Relaxed structures from a DFT study of B substituting for Si at the (111) twin boundary in MnP-type NiSi

They can include metastable forms and reference structures, such as a clean host or a free molecule. Learned potentials proposed many of the starting structures, and made any amorphous part.

A slab (BNi120Si119), relaxed in r2SCAN with the first 42 atoms held:
240
Lattice="10.3848 6.2326 0 -7.9396 6.2326 0 0 0 37.08" pbc="T T F"
Si -6.46 6.604 17.323
Si -0.352 6.603 17.323
Si 5.756 6.603 17.323
Ni -4.723 5.061 17.432
Ni 1.385 5.062 17.432
Ni 7.494 5.061 17.432
Si -2.501 4.282 17.643
Si 3.607 4.282 17.643
Si 1.776 10.515 17.643
Ni 2.162 2.571 17.686
Si -0.055 3.265 17.675
Ni 0.33 8.804 17.686
Ni 6.438 8.804 17.686
Si -1.886 9.498 17.675
Si 4.222 9.498 17.675
Si -4.05 7.264 17.844
Si 2.059 7.263 17.844
Si 8.167 7.263 17.844
Ni 0.085 1.333 18.978
Ni -0.811 5.036 18.977
Ni 5.298 5.035 18.977
Ni -1.746 7.565 18.978
Ni 4.362 7.565 18.978
Ni 3.466 11.268 18.977
Si -4.04 7.27 20.108
Si 2.068 7.269 20.108
Si 8.176 7.269 20.108
Ni 2.168 2.575 20.275
Si -0.048 3.268 20.272
Si -2.494 4.283 20.309
Si 3.614 4.283 20.309
Ni 0.337 8.808 20.275
Ni 6.445 8.808 20.275
Si -1.879 9.5 20.272
Si 4.229 9.5 20.272
Si 1.783 10.516 20.309
Ni -4.713 5.064 20.511
Ni 1.395 5.064 20.511
Ni 7.504 5.064 20.511
Si -6.449 6.605 20.629
Si -0.341 6.605 20.629
Si 5.767 6.605 20.629
Ni -0.898 0.98 6.52
Ni -2.699 7.177 6.508
Ni 3.249 6.982 6.806
Ni -1.566 4.879 6.914
Ni 2.594 11.064 6.891
Ni 4.343 4.85 7.029
Si -5.607 5.228 7.187
Si 6.561 5.21 7.226
Si 0.648 5.255 7.28
Si 0.769 1.938 7.545
Si 4.385 2.73 7.474
Si -1.763 2.77 7.489
Si 4.987 8.14 7.518
Si 2.51 8.967 7.515
Ni -3.929 3.611 7.605
Ni 2.234 3.636 7.631
Si -1.012 8.079 7.564
Ni 0.35 9.839 7.636
Ni -5.026 7.332 7.866
Ni 7.15 7.338 7.86
Si -3.304 5.769 8.045
Si 8.864 5.785 8.039
Ni 1.149 7.277 8.047
B 2.72 5.625 8.094
Ni -7.137 6.21 8.791
Ni 5.035 6.232 8.812
Ni -0.112 3.694 8.93
Ni 5.982 3.678 8.935
Ni -0.995 6.181 8.867
Ni 4.15 9.949 8.915
Si -4.016 4.008 9.791
Si 2.127 4.075 9.763
Si 0.263 10.252 9.811
Ni -2.258 2.511 9.918
Ni 3.862 2.535 9.916
Ni 2.036 8.778 9.956
Si 0.007 1.738 10.104
Si -5.469 6.988 10.101
Si 6.724 6.972 10.102
Si -1.824 7.97 10.127
Si 4.284 7.997 10.105
Ni 2.831 6.232 10.167
Si 0.616 7.011 10.211
Ni -3.232 6.199 10.312
Ni 8.973 6.212 10.308
Si -1.517 4.636 10.495
Si 4.583 4.695 10.472
Si 2.767 10.911 10.48
Ni -5.387 4.996 11.276
Ni 0.72 4.981 11.277
Ni 6.821 4.988 11.291
Ni 1.696 2.507 11.509
Ni 5.969 8.725 11.537
Ni -0.143 8.741 11.564
Si -2.161 2.804 12.21
Si 3.947 2.818 12.201
Si 2.122 9.063 12.227
Ni -0.443 1.287 12.437
Ni -2.283 7.523 12.447
Ni 3.828 7.531 12.425
Si 2.446 5.763 12.55
Si -3.676 5.753 12.603
Si 8.541 5.755 12.603
Si -0.033 6.737 12.69
Si 6.075 6.742 12.67
Si -6.131 6.756 12.66
Ni -1.431 4.973 12.799
Ni 4.676 4.983 12.79
Ni 2.854 11.227 12.793
Si 0.282 3.444 13.015
Si -1.56 9.688 13.04
Si 4.562 9.694 13.023
Ni -3.559 3.755 13.742
Ni 2.543 3.767 13.719
Ni 0.716 9.994 13.748
Ni -4.41 7.507 13.988
Ni 1.703 7.503 13.988
Ni 7.804 7.503 13.99
Si -0.323 1.557 14.728
Si -2.155 7.789 14.736
Si 3.955 7.789 14.724
Ni -6.541 6.268 14.977
Ni -0.434 6.261 14.984
Ni 5.671 6.262 14.981
Si -1.846 4.517 15.09
Si 4.26 4.516 15.08
Si 2.435 10.755 15.088
Si -4.309 5.504 15.171
Si 1.801 5.501 15.161
Si 7.907 5.504 15.174
Ni 0.404 3.722 15.302
Ni -1.426 9.952 15.317
Ni 4.683 9.953 15.307
Si 2.12 2.208 15.475
Si 0.288 8.43 15.48
Si 6.392 8.43 15.482
Ni -1.716 2.546 16.219
Ni -3.55 8.78 16.221
Ni 2.561 8.78 16.218
Ni -2.573 6.267 16.497
Ni 3.531 6.265 16.489
Ni 9.645 6.269 16.496
Ni -2.56 6.27 21.451
Ni 3.548 6.27 21.451
Ni 9.656 6.27 21.451
Ni -1.707 2.551 21.734
Ni -3.539 8.784 21.734
Ni 2.57 8.784 21.734
Si 2.128 2.2 22.477
Si 0.297 8.433 22.477
Si 6.405 8.433 22.477
Ni 0.418 3.721 22.634
Ni -1.413 9.954 22.634
Ni 4.695 9.954 22.634
Si -4.299 5.506 22.773
Si 1.809 5.506 22.773
Si 7.917 5.506 22.773
Si -1.832 4.523 22.87
Si 4.277 4.523 22.87
Si 2.445 10.756 22.87
Ni -6.535 6.267 22.978
Ni -0.426 6.267 22.978
Ni 5.682 6.267 22.979
Si -0.311 1.56 23.217
Si -2.142 7.793 23.217
Si 3.966 7.793 23.217
Ni -4.397 7.505 23.961
Ni 1.711 7.505 23.961
Ni 7.819 7.505 23.961
Ni -3.55 3.761 24.21
Ni 2.558 3.761 24.211
Ni 0.727 9.994 24.211
Si 0.297 3.451 24.923
Si -1.534 9.683 24.923
Si 4.574 9.683 24.923
Ni -1.416 4.989 25.171
Ni 4.692 4.988 25.172
Ni 2.861 11.221 25.171
Si -3.66 5.759 25.341
Si 2.448 5.759 25.341
Si 8.556 5.759 25.341
Si -6.112 6.742 25.293
Si -0.004 6.742 25.293
Si 6.104 6.742 25.293
Ni -0.422 1.29 25.507
Ni -2.253 7.523 25.507
Ni 3.855 7.523 25.507
Si -2.145 2.816 25.722
Si 3.963 2.816 25.722
Si 2.132 9.049 25.722
Ni 1.709 2.498 26.434
Ni -0.123 8.731 26.434
Ni 5.985 8.73 26.434
Ni -5.367 4.978 26.662
Ni 0.742 4.978 26.662
Ni 6.85 4.978 26.662
Si -1.503 4.681 27.48
Si 4.605 4.681 27.48
Si 2.774 10.913 27.48
Ni -3.213 6.213 27.619
Ni 2.895 6.213 27.618
Ni 9.003 6.213 27.618
Si 0.032 1.729 27.831
Si -1.799 7.962 27.831
Si 4.309 7.962 27.831
Si -5.475 6.952 27.867
Si 0.634 6.952 27.867
Si 6.742 6.952 27.867
Ni -2.242 2.5 27.985
Ni 3.866 2.5 27.985
Ni 2.034 8.732 27.985
Si -3.955 4.055 28.172
Si 2.153 4.055 28.172
Si 0.322 10.287 28.172
Ni -0.107 3.716 28.952
Ni 6.001 3.716 28.952
Ni 4.17 9.948 28.952
Ni -7.186 6.203 29.25
Ni -1.078 6.203 29.25
Ni 5.03 6.203 29.25
Si -3.224 5.888 30.006
Si 2.885 5.888 30.006
Si 8.993 5.888 30.006
Ni -5.085 7.358 30.094
Ni 1.023 7.358 30.094
Ni 7.131 7.358 30.094
Si -1.765 2.759 30.346
Si 4.343 2.76 30.346
Ni -3.907 3.616 30.337
Ni 2.201 3.616 30.337
Si 2.511 8.992 30.346
Ni 0.369 9.849 30.337
Si 0.618 1.974 30.392
Si -1.213 8.207 30.392
Si 4.895 8.207 30.392
Si -5.507 5.211 30.597
Si 0.601 5.211 30.597
Si 6.709 5.211 30.597

A slab (BNi120Si119), relaxed in r2SCAN with the first 42 atoms held:
240
Lattice="10.3848 6.2326 0 -7.9396 6.2326 0 0 0 37.08" pbc="T T F"
Si -6.46 6.604 17.323
Si -0.352 6.603 17.323
Si 5.756 6.603 17.323
Ni -4.723 5.061 17.432
Ni 1.385 5.062 17.432
Ni 7.494 5.061 17.432
Si -2.501 4.282 17.643
Si 3.607 4.282 17.643
Si 1.776 10.515 17.643
Ni 2.162 2.571 17.686
Si -0.055 3.265 17.675
Ni 0.33 8.804 17.686
Ni 6.438 8.804 17.686
Si -1.886 9.498 17.675
Si 4.222 9.498 17.675
Si -4.05 7.264 17.844
Si 2.059 7.263 17.844
Si 8.167 7.263 17.844
Ni 0.085 1.333 18.978
Ni -0.811 5.036 18.977
Ni 5.298 5.035 18.977
Ni -1.746 7.565 18.978
Ni 4.362 7.565 18.978
Ni 3.466 11.268 18.977
Si -4.04 7.27 20.108
Si 2.068 7.269 20.108
Si 8.176 7.269 20.108
Ni 2.168 2.575 20.275
Si -0.048 3.268 20.272
Si -2.494 4.283 20.309
Si 3.614 4.283 20.309
Ni 0.337 8.808 20.275
Ni 6.445 8.808 20.275
Si -1.879 9.5 20.272
Si 4.229 9.5 20.272
Si 1.783 10.516 20.309
Ni -4.713 5.064 20.511
Ni 1.395 5.064 20.511
Ni 7.504 5.064 20.511
Si -6.449 6.605 20.629
Si -0.341 6.605 20.629
Si 5.767 6.605 20.629
Ni 3.265 7.207 6.502
Ni -2.734 7.209 6.55
Ni -0.108 1.337 6.852
Ni -1.687 4.746 6.898
Ni 4.385 4.887 6.862
Ni 2.602 11.153 6.87
Si -5.619 5.243 7.189
Si 6.565 5.247 7.228
Si 0.466 5.269 7.185
Si -1.842 2.636 7.446
Si 4.31 2.783 7.451
Si -1.098 8.242 7.535
Si 4.93 8.153 7.539
Si 2.479 9.052 7.455
Ni -3.963 3.604 7.611
Ni 2.112 3.581 7.638
Ni 0.351 9.951 7.588
Si 8.888 6.003 7.877
Ni -5.104 7.368 7.867
Ni 1.023 7.379 7.855
Ni 7.045 7.357 7.922
Si -3.356 5.767 8.038
Si 2.721 5.776 8.054
B 1.041 1.986 8.218
Ni -1.074 6.228 8.749
Ni -0.151 3.588 8.774
Ni 5.004 6.201 8.831
Ni -7.141 6.27 8.812
Ni 5.96 3.726 8.938
Ni 4.131 9.943 8.922
Si -4.017 4.012 9.794
Si 2.067 3.997 9.815
Si 0.265 10.3 9.765
Ni -2.265 2.513 9.916
Ni 3.862 2.522 9.946
Ni 1.998 8.78 9.897
Si -5.45 6.974 10.134
Si 0.61 6.978 10.089
Si 6.699 6.979 10.134
Si -1.829 7.983 10.104
Si 4.247 7.989 10.119
Si -0.014 1.769 10.165
Ni -3.217 6.194 10.315
Ni 2.841 6.205 10.315
Ni 8.954 6.233 10.262
Si -1.462 4.646 10.412
Si 4.572 4.663 10.5
Si 2.746 10.931 10.459
Ni -5.391 4.978 11.285
Ni 0.733 4.996 11.31
Ni 6.82 4.99 11.275
Ni -0.14 8.736 11.508
Ni 5.961 8.727 11.534
Ni 1.708 2.489 11.574
Si -2.162 2.815 12.2
Si 3.957 2.816 12.229
Si 2.114 9.046 12.188
Ni -0.445 1.292 12.447
Ni -2.272 7.52 12.438
Ni 3.83 7.523 12.441
Si -3.675 5.754 12.601
Si 2.439 5.762 12.622
Si 8.543 5.755 12.581
Si -6.137 6.727 12.676
Si 6.079 6.743 12.678
Si -0.028 6.757 12.663
Ni -1.431 4.984 12.754
Ni 4.682 4.982 12.802
Ni 2.843 11.209 12.783
Si 0.277 3.458 13.031
Si -1.544 9.68 13.017
Si 4.552 9.681 13.03
Ni -3.56 3.756 13.731
Ni 0.718 9.991 13.727
Ni 2.548 3.76 13.753
Ni -4.414 7.503 13.989
Ni 1.696 7.514 13.989
Ni 7.81 7.504 13.986
Si -0.322 1.558 14.735
Si -2.156 7.79 14.729
Si 3.953 7.788 14.733
Ni -6.545 6.26 14.982
Ni -0.439 6.267 14.976
Ni 5.675 6.263 14.983
Si -1.842 4.519 15.07
Si 4.264 4.521 15.094
Si 2.431 10.747 15.08
Si -4.309 5.499 15.17
Si 1.797 5.509 15.175
Si 7.909 5.501 15.166
Ni 0.403 3.723 15.314
Ni -1.427 9.955 15.303
Ni 4.682 9.951 15.311
Si 2.114 2.198 15.483
Si 0.285 8.437 15.479
Si 6.396 8.432 15.478
Ni -1.719 2.549 16.218
Ni -3.549 8.78 16.218
Ni 2.559 8.78 16.221
Ni -2.574 6.265 16.493
Ni 3.537 6.269 16.501
Ni 9.641 6.265 16.493
Ni -2.56 6.27 21.451
Ni 3.548 6.27 21.45
Ni 9.656 6.27 21.451
Ni -1.707 2.551 21.734
Ni -3.539 8.784 21.734
Ni 2.569 8.784 21.734
Si 2.128 2.2 22.477
Si 0.296 8.433 22.477
Si 6.405 8.433 22.477
Ni 0.418 3.722 22.634
Ni -1.413 9.954 22.634
Ni 4.695 9.954 22.633
Si -4.299 5.506 22.773
Si 1.809 5.506 22.773
Si 7.917 5.506 22.773
Si -1.832 4.523 22.87
Si 4.277 4.523 22.87
Si 2.445 10.756 22.87
Ni -6.535 6.267 22.979
Ni -0.426 6.267 22.978
Ni 5.682 6.267 22.978
Si -0.311 1.56 23.217
Si -2.142 7.793 23.217
Si 3.966 7.793 23.217
Ni -4.397 7.506 23.961
Ni 1.711 7.506 23.961
Ni 7.819 7.506 23.961
Ni -3.55 3.762 24.211
Ni 2.558 3.762 24.211
Ni 0.727 9.994 24.211
Si 0.297 3.451 24.923
Si -1.534 9.684 24.923
Si 4.574 9.684 24.923
Ni -1.416 4.989 25.171
Ni 4.692 4.989 25.171
Ni 2.861 11.222 25.171
Si -3.66 5.759 25.341
Si 2.448 5.759 25.341
Si 8.556 5.759 25.341
Si -6.112 6.743 25.293
Si -0.004 6.743 25.293
Si 6.104 6.743 25.293
Ni -0.422 1.291 25.507
Ni -2.253 7.524 25.507
Ni 3.855 7.524 25.507
Si -2.144 2.816 25.722
Si 3.964 2.816 25.722
Si 2.132 9.049 25.722
Ni 1.708 2.499 26.433
Ni -0.123 8.731 26.433
Ni 5.985 8.731 26.433
Ni -5.367 4.978 26.662
Ni 0.741 4.978 26.662
Ni 6.85 4.978 26.662
Si -1.503 4.682 27.48
Si 4.605 4.682 27.48
Si 2.773 10.914 27.48
Ni -3.214 6.214 27.618
Ni 2.895 6.214 27.618
Ni 9.003 6.214 27.618
Si 0.032 1.73 27.831
Si -1.799 7.963 27.831
Si 4.309 7.963 27.831
Si -5.475 6.953 27.867
Si 0.633 6.953 27.867
Si 6.741 6.953 27.867
Ni -2.242 2.5 27.985
Ni 3.866 2.501 27.985
Ni 2.034 8.733 27.985
Si -3.955 4.055 28.172
Si 2.153 4.055 28.172
Si 0.322 10.288 28.172
Ni -0.107 3.717 28.952
Ni 6.001 3.717 28.952
Ni 4.169 9.949 28.952
Ni -7.187 6.204 29.25
Ni -1.079 6.204 29.25
Ni 5.03 6.204 29.249
Si -3.224 5.888 30.005
Si 2.884 5.889 30.006
Si 8.992 5.889 30.005
Ni -5.085 7.359 30.094
Ni 1.023 7.359 30.094
Ni 7.131 7.359 30.094
Si -1.766 2.761 30.346
Si 4.343 2.761 30.346
Ni -3.908 3.617 30.337
Ni 2.2 3.617 30.337
Si 2.511 8.993 30.347
Ni 0.369 9.85 30.337
Si 0.618 1.975 30.392
Si -1.214 8.208 30.392
Si 4.894 8.208 30.392
Si -5.508 5.212 30.598
Si 0.6 5.212 30.598
Si 6.708 5.212 30.598

A slab (BNi120Si119), relaxed in r2SCAN with the first 42 atoms held:
240
Lattice="10.3848 6.2326 0 -7.9396 6.2326 0 0 0 37.08" pbc="T T F"
Si -6.46 6.604 17.323
Si -0.352 6.603 17.323
Si 5.756 6.603 17.323
Ni -4.723 5.061 17.432
Ni 1.385 5.062 17.432
Ni 7.494 5.061 17.432
Si -2.501 4.282 17.643
Si 3.607 4.282 17.643
Si 1.776 10.515 17.643
Ni 2.162 2.571 17.686
Si -0.055 3.265 17.675
Ni 0.33 8.804 17.686
Ni 6.438 8.804 17.686
Si -1.886 9.498 17.675
Si 4.222 9.498 17.675
Si -4.05 7.264 17.844
Si 2.059 7.263 17.844
Si 8.167 7.263 17.844
Ni 0.085 1.333 18.978
Ni -0.811 5.036 18.977
Ni 5.298 5.035 18.977
Ni -1.746 7.565 18.978
Ni 4.362 7.565 18.978
Ni 3.466 11.268 18.977
Si -4.04 7.27 20.108
Si 2.068 7.269 20.108
Si 8.176 7.269 20.108
Ni 2.168 2.575 20.275
Si -0.048 3.268 20.272
Si -2.494 4.283 20.309
Si 3.614 4.283 20.309
Ni 0.337 8.808 20.275
Ni 6.445 8.808 20.275
Si -1.879 9.5 20.272
Si 4.229 9.5 20.272
Si 1.783 10.516 20.309
Ni -4.713 5.064 20.511
Ni 1.395 5.064 20.511
Ni 7.504 5.064 20.511
Si -6.449 6.605 20.629
Si -0.341 6.605 20.629
Si 5.767 6.605 20.629
Ni -0.97 0.992 6.501
Ni 3.409 7.226 6.55
Ni -2.975 7.896 6.711
Ni -1.66 4.911 6.848
Ni 2.594 11.142 6.878
Ni 4.432 4.519 6.977
Si 0.519 5.214 7.215
Si 6.565 5.233 7.185
Si -5.616 5.311 7.24
Si 0.708 1.907 7.536
Si -1.78 2.816 7.466
Si 5.031 8.256 7.545
Si 2.522 9.028 7.467
Ni -3.908 3.729 7.586
Si -1.013 8.077 7.564
Ni 0.349 9.859 7.609
Ni 2.162 3.59 7.664
Ni 7.141 7.369 7.831
B 4.047 2.866 7.891
Si -3.294 5.974 7.9
Ni 1.111 7.326 7.893
Si 2.812 5.731 7.997
Si 8.851 5.8 8.049
Ni -5.063 7.443 7.953
Ni 5.039 6.219 8.718
Ni 5.907 3.613 8.803
Ni -7.154 6.215 8.836
Ni -0.984 6.172 8.847
Ni -0.132 3.689 8.945
Ni 4.155 9.979 8.937
Si 2.1 4.025 9.825
Si -4.003 4.064 9.767
Si 0.207 10.225 9.785
Ni -2.272 2.531 9.895
Ni 2.031 8.771 9.919
Ni 3.855 2.525 9.959
Si -0.015 1.742 10.133
Si 0.656 6.998 10.139
Si 6.721 6.968 10.071
Si -1.805 7.982 10.108
Si 4.281 7.989 10.088
Si -5.489 6.987 10.154
Ni -3.241 6.227 10.266
Ni 2.884 6.21 10.285
Ni 8.957 6.204 10.312
Si 4.633 4.676 10.434
Si -1.54 4.658 10.489
Si 2.745 10.9 10.495
Ni -5.39 4.988 11.275
Ni 0.702 4.994 11.278
Ni 6.835 4.998 11.301
Ni 1.686 2.501 11.549
Ni 5.966 8.73 11.499
Ni -0.127 8.729 11.551
Si -2.166 2.802 12.196
Si 3.95 2.825 12.228
Si 2.124 9.049 12.213
Ni -0.446 1.285 12.45
Ni -2.279 7.531 12.43
Ni 3.836 7.521 12.429
Si -3.67 5.761 12.582
Si 2.432 5.758 12.587
Si 8.546 5.758 12.615
Si -6.135 6.74 12.68
Si -0.036 6.739 12.68
Si 6.082 6.758 12.66
Ni -1.434 4.975 12.793
Ni 4.68 4.992 12.77
Ni 2.851 11.212 12.802
Si 0.274 3.452 13.031
Si -1.552 9.69 13.025
Si 4.563 9.677 13.011
Ni -3.563 3.758 13.725
Ni 2.546 3.763 13.741
Ni 0.718 9.99 13.743
Ni -4.408 7.504 13.993
Ni 1.697 7.504 13.987
Ni 7.805 7.509 13.991
Si -0.324 1.556 14.738
Si -2.152 7.791 14.726
Si 3.953 7.788 14.724
Ni -6.543 6.263 14.983
Ni -0.436 6.261 14.983
Ni 5.673 6.268 14.975
Si -1.849 4.515 15.082
Si 4.268 4.521 15.078
Si 2.431 10.751 15.091
Si -4.309 5.499 15.167
Si 1.799 5.503 15.17
Si 7.907 5.505 15.175
Ni 0.403 3.721 15.31
Ni -1.426 9.954 15.31
Ni 4.679 9.953 15.299
Si 2.117 2.201 15.48
Si 0.285 8.43 15.481
Si 6.393 8.437 15.478
Ni -1.718 2.548 16.222
Ni -3.548 8.781 16.217
Ni 2.561 8.778 16.218
Ni -2.577 6.266 16.49
Ni 3.535 6.267 16.493
Ni 9.645 6.267 16.501
Ni -2.56 6.27 21.451
Ni 3.548 6.27 21.451
Ni 9.656 6.27 21.45
Ni -1.708 2.551 21.734
Ni -3.539 8.784 21.734
Ni 2.569 8.784 21.734
Si 2.128 2.201 22.477
Si 0.296 8.433 22.477
Si 6.404 8.433 22.477
Ni 0.418 3.721 22.633
Ni -1.413 9.954 22.634
Ni 4.695 9.954 22.634
Si -4.299 5.506 22.773
Si 1.809 5.506 22.773
Si 7.917 5.506 22.773
Si -1.832 4.523 22.87
Si 4.276 4.523 22.87
Si 2.445 10.756 22.87
Ni -6.535 6.267 22.978
Ni -0.427 6.267 22.979
Ni 5.681 6.267 22.978
Si -0.311 1.56 23.217
Si -2.143 7.793 23.217
Si 3.965 7.793 23.217
Ni -4.397 7.506 23.961
Ni 1.711 7.506 23.961
Ni 7.819 7.506 23.961
Ni -3.55 3.762 24.211
Ni 2.558 3.762 24.211
Ni 0.726 9.995 24.211
Si 0.297 3.452 24.923
Si -1.534 9.684 24.923
Si 4.574 9.684 24.923
Ni -1.417 4.989 25.171
Ni 4.692 4.989 25.171
Ni 2.86 11.222 25.171
Si -3.661 5.76 25.341
Si 2.447 5.76 25.341
Si 8.555 5.76 25.341
Si -6.113 6.743 25.293
Si -0.005 6.743 25.293
Si 6.103 6.743 25.293
Ni -0.422 1.291 25.507
Ni -2.254 7.524 25.507
Ni 3.854 7.524 25.507
Si -2.145 2.817 25.723
Si 3.963 2.817 25.722
Si 2.132 9.049 25.722
Ni 1.708 2.499 26.433
Ni -0.124 8.732 26.433
Ni 5.985 8.732 26.433
Ni -5.367 4.979 26.662
Ni 0.741 4.979 26.662
Ni 6.849 4.979 26.662
Si -1.504 4.682 27.48
Si 4.604 4.682 27.48
Si 2.773 10.915 27.48
Ni -3.214 6.214 27.618
Ni 2.894 6.214 27.618
Ni 9.002 6.214 27.618
Si 0.032 1.731 27.831
Si -1.8 7.963 27.831
Si 4.308 7.963 27.831
Si -5.475 6.953 27.867
Si 0.633 6.953 27.867
Si 6.741 6.953 27.867
Ni -2.243 2.501 27.986
Ni 3.865 2.501 27.985
Ni 2.034 8.734 27.985
Si -3.956 4.056 28.172
Si 2.153 4.056 28.172
Si 0.321 10.288 28.172
Ni -0.108 3.717 28.951
Ni 6 3.717 28.952
Ni 4.169 9.95 28.952
Ni -7.187 6.205 29.249
Ni -1.079 6.204 29.249
Ni 5.029 6.204 29.249
Si -3.225 5.889 30.005
Si 2.884 5.889 30.006
Si 8.992 5.889 30.005
Ni -5.086 7.36 30.093
Ni 1.022 7.36 30.093
Ni 7.131 7.36 30.094
Si -1.766 2.761 30.346
Si 4.342 2.761 30.346
Ni -3.908 3.618 30.337
Ni 2.2 3.618 30.337
Si 2.51 8.994 30.346
Ni 0.368 9.85 30.337
Si 0.617 1.976 30.392
Si -1.214 8.208 30.392
Si 4.894 8.208 30.392
Si -5.508 5.212 30.598
Si 0.6 5.212 30.597
Si 6.708 5.212 30.597
